Relaxed crystal structures

TaP2 (C2/m), relaxed in r2SCAN:
{"group": "C2/m", "cell": {"a": 8.86, "b": 3.292, "c": 7.521, "beta": 119.3}, "sites": [["Ta", "4i", 0.1601, 0, 0.2004], ["P", "4i", 0.133, 0, 0.5256], ["P", "4i", 0.4038, 0, 0.1001]]}

InTaS2 (P-6m2), relaxed in PBEsol:
{"group": "P-6m2", "cell": {"a": 3.273, "c": 8.725}, "sites": [["In", "1a", 0, 0, 0], ["Ta", "1d", "1/3", "2/3", 0.5], ["S", "2g", 0, 0, 0.3212]]}

Ta5P6 (P63/mcm), no spin, relaxed in r2SCAN:
{"group": "P6_3/mcm", "cell": {"a": 6.03, "c": 11.76}, "sites": [["Ta", "4d", "1/3", "2/3", 0], ["Ta", "6g", 0.3399, 0, 0.25], ["P", "12k", 0.3177, 0, 0.6202]]}

TaC (P-6m2), no spin, relaxed in r2SCAN:
{"group": "P-6m2", "cell": {"a": 3.045, "c": 2.864}, "sites": [["Ta", "1a", 0, 0, 0], ["C", "1d", "1/3", "2/3", 0.5]]}
